Relaxed structures from a DFT study of HfCl3 adsorbed on Si-terminated HfSi(210) (axes b < c < a)

They can include metastable forms and reference structures, such as a clean host or a free molecule. Learned potentials proposed many of the starting structures, and made any amorphous part.

A slab (Cl3Hf25Si24), relaxed in rev-vdW-DF2 with the first 20 atoms held:
52
Lattice="11.48 0 0 -4.7718 9.3161 0 0 0 22.5" pbc="T T F"
Si 0.788 1.233 6
Si 4.815 4.577 6
Si -1.598 5.891 6
Si 2.429 9.235 6
Hf 9.566 1.217 6.156
Hf 3.223 2.393 6.156
Hf 7.18 5.875 6.156
Hf 0.837 7.051 6.156
Hf 6.514 2.595 6.669
Hf 0.172 3.771 6.669
Hf 4.129 7.253 6.669
Hf -2.214 8.428 6.669
Si 4.923 0.411 6.825
Si 8.95 3.754 6.825
Si 2.537 5.069 6.825
Si 6.564 8.412 6.825
Si 2.329 3.303 8.543
Si 7.395 4.618 8.543
Si -0.057 7.961 8.543
Si 5.009 9.276 8.543
Hf 0.739 1.11 8.749
Hf 4.692 4.595 8.756
Hf -1.65 5.764 8.753
Hf 2.299 9.28 8.757
Hf 4.031 1.348 9.236
Hf 9.175 2.483 9.241
Hf 1.646 5.994 9.228
Hf 6.798 7.143 9.24
Si 0.074 3.757 9.345
Si -2.309 8.421 9.341
Si 6.453 2.528 9.405
Si 4.085 7.159 9.383
Hf 2.232 3.308 11.175
Hf 7.363 4.534 11.198
Hf -0.16 7.997 11.192
Si 2.546 7.99 11.155
Hf 4.977 9.194 11.177
Si -0.163 2.072 11.327
Si -2.541 6.739 11.328
Si 4.945 3.335 11.387
Hf 1.576 0.085 11.616
Hf -0.855 4.716 11.612
Hf 6.736 1.194 11.771
Hf 4.317 5.94 11.784
Si 3.944 1.201 12.037
Si 9.038 2.549 12.043
Si 1.543 5.809 11.974
Si 6.673 7.208 12.029
Hf 2.092 7.664 13.809
Cl 6.933 0.748 14.338
Cl 4.138 6.47 14.392
Cl 0.401 7.068 15.312

A slab (Cl3Hf25Si24), relaxed in rev-vdW-DF2 with the first 20 atoms held:
52
Lattice="11.48 0 0 -4.7718 9.3161 0 0 0 22.5" pbc="T T F"
Si 0.788 1.233 6
Si 4.815 4.577 6
Si -1.598 5.891 6
Si 2.429 9.235 6
Hf 9.566 1.217 6.156
Hf 3.223 2.393 6.156
Hf 7.18 5.875 6.156
Hf 0.837 7.051 6.156
Hf 6.514 2.595 6.669
Hf 0.172 3.771 6.669
Hf 4.129 7.253 6.669
Hf -2.214 8.428 6.669
Si 4.923 0.411 6.825
Si 8.95 3.754 6.825
Si 2.537 5.069 6.825
Si 6.564 8.412 6.825
Si 2.329 3.303 8.543
Si 7.395 4.618 8.543
Si -0.057 7.961 8.543
Si 5.009 9.276 8.543
Hf 0.742 1.107 8.749
Hf -1.647 5.765 8.748
Hf 4.689 4.597 8.756
Hf 2.295 9.286 8.755
Hf 4.031 1.349 9.236
Hf 9.173 2.482 9.238
Hf 1.645 5.992 9.211
Hf 6.8 7.149 9.241
Si 0.071 3.755 9.336
Si 6.45 2.533 9.399
Si 4.085 7.157 9.376
Si -2.302 8.422 9.353
Si 2.529 7.989 11.123
Hf 2.233 3.304 11.161
Hf 7.357 4.538 11.196
Hf 4.965 9.195 11.183
Si -0.168 2.073 11.318
Si -2.558 6.736 11.3
Hf -0.172 7.99 11.279
Si 4.944 3.348 11.381
Hf 1.571 0.093 11.622
Hf -0.854 4.714 11.598
Hf 6.741 1.21 11.759
Hf 4.322 5.948 11.778
Si 1.555 5.791 11.947
Si 3.939 1.237 12.032
Si 9.036 2.559 12.04
Si 6.672 7.214 12.043
Hf 2.086 7.737 13.689
Cl -0.264 7.689 14.239
Cl 6.963 0.792 14.342
Cl 4.034 6.435 14.419

A slab (Cl3Hf25Si24), relaxed in rev-vdW-DF2 with the first 20 atoms held:
52
Lattice="11.48 0 0 -4.7718 9.3161 0 0 0 22.5" pbc="T T F"
Si 0.788 1.233 6
Si 4.815 4.577 6
Si -1.598 5.891 6
Si 2.429 9.235 6
Hf 9.566 1.217 6.156
Hf 3.223 2.393 6.156
Hf 7.18 5.875 6.156
Hf 0.837 7.051 6.156
Hf 6.514 2.595 6.669
Hf 0.172 3.771 6.669
Hf 4.129 7.253 6.669
Hf -2.214 8.428 6.669
Si 4.923 0.411 6.825
Si 8.95 3.754 6.825
Si 2.537 5.069 6.825
Si 6.564 8.412 6.825
Si 2.329 3.303 8.543
Si 7.395 4.618 8.543
Si -0.057 7.961 8.543
Si 5.009 9.276 8.543
Hf 4.684 4.612 8.744
Hf 2.303 9.276 8.746
Hf 0.728 1.12 8.76
Hf -1.638 5.753 8.759
Hf 4.037 1.344 9.235
Hf 9.189 2.48 9.242
Hf 1.638 5.994 9.236
Hf 6.794 7.149 9.214
Si 4.061 7.179 9.34
Si 6.46 2.53 9.353
Si 0.082 3.755 9.395
Si -2.315 8.451 9.372
Si -2.542 6.702 11.126
Hf 2.243 3.322 11.19
Hf -0.142 7.977 11.179
Hf 4.962 9.197 11.169
Si 4.942 3.304 11.303
Hf 7.358 4.505 11.282
Si 2.557 7.969 11.322
Si -0.126 2.054 11.38
Hf 6.741 1.226 11.613
Hf 4.299 5.868 11.595
Hf 1.617 0.03 11.784
Hf -0.818 4.759 11.767
Si 6.583 7.191 11.942
Si 4.014 1.201 12.041
Si 9.054 2.475 12.035
Si 1.619 5.843 12.037
Hf -3.011 6.486 13.693
Cl 7.056 4.609 14.246
Cl -1.022 5.189 14.347
Cl -2.931 8.827 14.421

A slab (Cl3Hf25Si24), relaxed in rev-vdW-DF2 with the first 20 atoms held:
52
Lattice="11.48 0 0 -4.7718 9.3161 0 0 0 22.5" pbc="T T F"
Si 0.788 1.233 6
Si 4.815 4.577 6
Si -1.598 5.891 6
Si 2.429 9.235 6
Hf 9.566 1.217 6.156
Hf 3.223 2.393 6.156
Hf 7.18 5.875 6.156
Hf 0.837 7.051 6.156
Hf 6.514 2.595 6.669
Hf 0.172 3.771 6.669
Hf 4.129 7.253 6.669
Hf -2.214 8.428 6.669
Si 4.923 0.411 6.825
Si 8.95 3.754 6.825
Si 2.537 5.069 6.825
Si 6.564 8.412 6.825
Si 2.329 3.303 8.543
Si 7.395 4.618 8.543
Si -0.057 7.961 8.543
Si 5.009 9.276 8.543
Hf 4.693 4.592 8.741
Hf -1.651 5.766 8.749
Hf 2.304 9.291 8.74
Hf 0.729 1.107 8.759
Hf 4.022 1.343 9.226
Hf 9.169 2.486 9.237
Hf 1.649 5.989 9.243
Hf 6.808 7.132 9.232
Si 0.066 3.761 9.345
Si -2.314 8.424 9.341
Si 6.446 2.523 9.398
Si 4.091 7.163 9.363
Si 2.535 8.005 11.1
Hf 2.229 3.348 11.178
Hf 7.37 4.535 11.177
Hf -0.155 8.018 11.184
Si -0.163 2.086 11.341
Si -2.514 6.736 11.319
Hf 4.965 9.16 11.336
Si 4.944 3.312 11.35
Hf 1.574 0.075 11.621
Hf -0.804 4.737 11.627
Hf 6.71 1.197 11.749
Hf 4.35 5.888 11.71
Si 3.921 1.217 12.017
Si 9.023 2.586 12.007
Si 6.713 7.141 12.005
Si 1.582 5.905 12.092
Hf 3.031 7.977 13.634
Cl 5.061 9.236 14.108
Cl 6.514 0.642 14.332
Cl 4.226 5.929 14.349

A slab (Cl3Hf25Si24), relaxed in rev-vdW-DF2 with the first 20 atoms held:
52
Lattice="11.48 0 0 -4.7718 9.3161 0 0 0 22.5" pbc="T T F"
Si 0.788 1.233 6
Si 4.815 4.577 6
Si -1.598 5.891 6
Si 2.429 9.235 6
Hf 9.566 1.217 6.156
Hf 3.223 2.393 6.156
Hf 7.18 5.875 6.156
Hf 0.837 7.051 6.156
Hf 6.514 2.595 6.669
Hf 0.172 3.771 6.669
Hf 4.129 7.253 6.669
Hf -2.214 8.428 6.669
Si 4.923 0.411 6.825
Si 8.95 3.754 6.825
Si 2.537 5.069 6.825
Si 6.564 8.412 6.825
Si 2.329 3.303 8.543
Si 7.395 4.618 8.543
Si -0.057 7.961 8.543
Si 5.009 9.276 8.543
Hf 0.735 1.108 8.748
Hf 4.69 4.633 8.739
Hf 2.307 9.25 8.741
Hf -1.657 5.765 8.759
Hf 4.035 1.331 9.243
Hf 9.194 2.474 9.232
Hf 1.636 6.001 9.226
Hf 6.784 7.144 9.237
Si 0.072 3.766 9.34
Si -2.32 8.419 9.345
Si 6.477 2.505 9.363
Si 4.06 7.181 9.398
Si 4.921 3.347 11.1
Hf 2.231 3.361 11.183
Hf -0.157 8.006 11.178
Hf 4.984 9.193 11.177
Si -0.128 2.078 11.319
Hf 7.351 4.502 11.336
Si -2.549 6.744 11.34
Si 2.558 7.971 11.35
Hf 1.582 0.079 11.627
Hf -0.812 4.733 11.62
Hf 6.737 1.23 11.711
Hf 4.324 5.855 11.749
Si 9.099 2.483 12.005
Si 1.536 5.876 12.017
Si 6.637 7.245 12.007
Si 3.968 1.248 12.092
Hf 5.419 3.318 13.634
Cl 7.447 4.579 14.109
Cl 6.613 1.27 14.35
Cl 4.129 5.3 14.33
